Relaxed point defects in Ba2Y2O5 (C2/m)

Each is one defect in a periodic cell, named by the atoms that it adds and removes. Nearby atoms may have rearranged, and its site needn't be the most stable one. Unless it was free, the lattice is the bulk crystal's, which may come from another functional.

One interstitial Co atom (Ba16CoO40Y16, net moment 1 μB), relaxed in r2SCAN with the lattice free:
73
Lattice="3.9403 8.5865 -5.9345 -3.9403 8.5865 5.9346 20.2343 0.0001 -11.8887" pbc="T T T"
O 21.695 8.636 -16.238
Y 20.491 8.588 -14.403
O 19.871 6.438 -14.291
O 19.768 10.686 -14.139
Ba 18.66 6.438 -12.02
Ba 15.746 8.467 -11.991
O 20.21 4.31 -11.91
O 20.21 8.565 -11.91
O 20.193 12.832 -11.914
Ba 18.521 2.217 -11.763
Ba 18.521 10.658 -11.763
Ba 18.535 15.024 -11.763
O 17.755 12.826 -10.304
O 17.709 4.484 -10.19
O 17.709 8.391 -10.19
Co 17.241 6.438 -9.792
O 14.48 12.88 -9.673
O 14.436 4.274 -9.589
O 14.436 8.601 -9.589
Y 13.821 6.438 -9.457
Y 13.782 10.745 -9.436
Y 16.551 12.873 -8.469
Y 10.381 6.437 -8.407
Y 10.35 10.744 -8.389
Y 16.466 4.223 -8.329
Y 16.466 8.652 -8.329
O 15.932 6.437 -8.192
O 9.691 8.584 -8.205
O 15.828 10.775 -8.205
O 12.565 15.024 -7.689
O 12.588 2.108 -7.571
O 12.627 6.437 -7.585
O 12.588 10.767 -7.571
Ba 11.8 4.268 -6.106
Ba 11.8 8.607 -6.106
Ba 11.805 12.995 -6.057
O 10.09 2.128 -5.971
O 10.125 6.437 -5.976
O 16.253 8.629 -5.979
O 10.09 10.747 -5.971
O 10.036 15.024 -6.034
Ba 8.441 12.869 -5.853
Ba 8.424 4.268 -5.847
Ba 8.424 8.607 -5.847
O 7.615 6.437 -4.398
O 7.623 2.145 -4.314
O 7.623 10.73 -4.314
O 7.663 15.024 -4.324
O 4.332 6.437 -3.75
O 10.54 8.582 -3.738
O 4.328 10.764 -3.693
Y 9.861 6.437 -3.598
Y 3.692 4.27 -3.514
Y 3.692 8.605 -3.514
Y 9.842 10.716 -3.501
Y 3.684 12.931 -3.468
Y 6.396 6.437 -2.532
Y 6.409 10.717 -2.455
O 5.723 4.293 -2.318
O 5.722 8.582 -2.318
O 5.751 12.878 -2.271
O 2.464 4.296 -1.662
O 2.464 8.579 -1.662
O 2.472 12.822 -1.61
Ba 1.682 15.024 -0.179
Ba 1.677 2.184 -0.106
Ba 1.735 6.437 -0.142
Ba 1.677 10.691 -0.106
Ba 4.501 8.593 0.081
O 0.505 6.437 2.236
O 0.387 10.697 2.241
Y -0.256 8.53 2.467
O -1.469 8.64 4.325
